Relaxed surfaces of BaAg2SiSe4 (I-42m)

Miller indices refer to the conventional cell with roughly a = 7.0 Å, c = 8.2 Å. A slab's termination, or an adsorbate's site, needn't be the most stable one. Unless it was free, the lattice is the bulk crystal's, which may come from another functional.

A (001) slab (6 Ag, 3 Ba, 12 Se and 3 Si atoms), relaxed in r2SCAN+rVV10:
24
Lattice="7.0727 0 0 0 7.0727 0 0 0 28.1314" pbc="T T F"
Se 2.126 2.219 8.6
Se 4.947 4.854 8.6
Ag 0 3.536 8.836
Si 3.536 3.536 9.81
Ba 0 0 10.065
Se 4.83 2.191 11.166
Se 2.243 4.881 11.166
Ag 0 3.536 11.825
Ag 3.536 0 12.054
Se 1.33 1.347 12.806
Se 5.743 5.726 12.806
Si 0 0 14.066
Ba 3.536 3.536 14.066
Se 5.743 1.347 15.325
Se 1.33 5.726 15.325
Ag 3.536 0 16.077
Ag 0 3.536 16.306
Se 2.243 2.191 16.966
Se 4.83 4.881 16.966
Ba 0 0 18.066
Si 3.536 3.536 18.321
Ag 0 3.536 19.296
Se 4.947 2.219 19.531
Se 2.126 4.854 19.531

A (100) slab (6 Ag, 3 Ba, 12 Se and 3 Si atoms), relaxed in r2SCAN+rVV10 with the first 8 atoms held:
24
Lattice="7.0727 0 0 0 8.2209 0 0 0 25.5422" pbc="T T F"
Se 4.871 1.267 11.436
Se 2.202 6.953 11.436
Si 3.536 0 12.771
Ag 0 2.055 12.771
Ba 3.536 4.11 12.771
Ag 0 6.166 12.771
Se 2.202 1.267 14.106
Se 4.871 6.953 14.106
Se 5.814 2.715 7.768
Se 1.258 5.506 7.768
Si 0 4.11 9.03
Ba 0 0 9.303
Ag 3.748 2.701 9.309
Ag 3.325 5.52 9.309
Se 1.392 2.868 10.426
Se 5.681 5.353 10.426
Se 5.681 2.868 15.117
Se 1.392 5.353 15.117
Ba 0 0 16.239
Ag 3.325 2.701 16.233
Ag 3.748 5.52 16.233
Si 0 4.11 16.513
Se 1.258 2.715 17.774
Se 5.814 5.506 17.774

A (101) slab (12 Ag, 6 Ba, 24 Se and 6 Si atoms), relaxed in r2SCAN+rVV10 with the first 22 atoms held:
48
Lattice="7.0727 0 0 0 10.8447 0 0 0 31.8846" pbc="T T F"
Se 5.738 3.206 12.419
Se 2.202 8.629 12.419
Ba 3.536 0.81 13.262
Ba 0 6.232 13.262
Se 2.202 3.835 14.104
Se 5.738 9.258 14.104
Ag 0 2.368 14.602
Ag 3.536 7.79 14.602
Se 1.335 0.335 15.757
Se 4.871 5.757 15.757
Si 3.536 3.926 15.942
Si 0 9.348 15.942
Se 4.871 2.094 16.128
Se 1.335 7.517 16.128
Ag 3.536 0.061 17.283
Ag 0 5.484 17.283
Se 2.202 4.016 17.781
Se 5.738 9.438 17.781
Ba 0 1.619 18.623
Ba 3.536 7.042 18.623
Se 5.738 4.645 19.465
Se 2.202 10.067 19.465
Ba 7.041 0.085 8.364
Se 5.826 3.091 8.66
Se 2.174 8.614 8.669
Ag 0.179 7.453 9.802
Ag 3.686 2.362 9.871
Se 1.369 5.041 10.386
Si 0.013 3.243 10.548
Si 3.509 8.56 10.519
Se 4.795 10.466 10.464
Se 4.909 6.781 10.61
Se 1.437 1.432 10.751
Ag 3.573 4.62 11.764
Ag 6.994 9.777 11.75
Ag 3.458 3.496 20.134
Ag 0.037 8.654 20.12
Se 4.973 0.997 21.134
Se 1.372 6.492 21.274
Si 3.549 10.031 21.336
Se 1.258 2.808 21.42
Si 7.045 4.714 21.366
Se 4.906 8.233 21.498
Ag 0.15 0.067 22.014
Ag 3.715 5.821 22.082
Se 5.71 4.66 23.216
Se 2.29 10.182 23.225
Ba 3.505 2.344 23.52

A (211) slab (8 Ag, 4 Ba, 16 Se and 4 Si atoms), relaxed in r2SCAN+rVV10 with the first 13 atoms held:
32
Lattice="6.4736 0 0 1.3564 10.7595 0 0 0 26.9721" pbc="T T F"
Ag 3.237 5.811 11.692
Se 7.278 6.963 11.78
Se 5.873 10.669 11.966
Se 4.668 3.582 12.17
Ba 2.61 9.785 12.43
Ag 0.627 3 13.168
Se 4.21 7.168 13.804
Si 6.474 6.974 13.906
Ag 4.49 0.188 14.644
Se 2.058 1.34 14.732
Se 0.654 5.046 14.918
Se 7.278 8.718 15.122
Ba 3.864 4.162 15.382
Se 6.698 7.504 7.868
Si 2.259 7.477 8.647
Se 4.59 1.879 8.755
Se 3.197 5.518 8.937
Se 3.339 9.341 9.081
Ag 0.098 0.336 9.193
Ba 6.434 4.568 9.57
Ag 6.012 8.933 9.977
Si 3.88 1.853 10.896
Se 1.608 2.019 10.895
Ag 3.465 7.933 16.267
Si 1.293 1.258 16.909
Se 5.47 1.452 16.921
Ag 6.847 4.925 17.601
Se 3.198 10.026 17.93
Se 4.698 6.254 18.113
Ba 6.359 9.087 18.094
Se 2.01 2.997 18.219
Ag 4.589 3.563 18.429
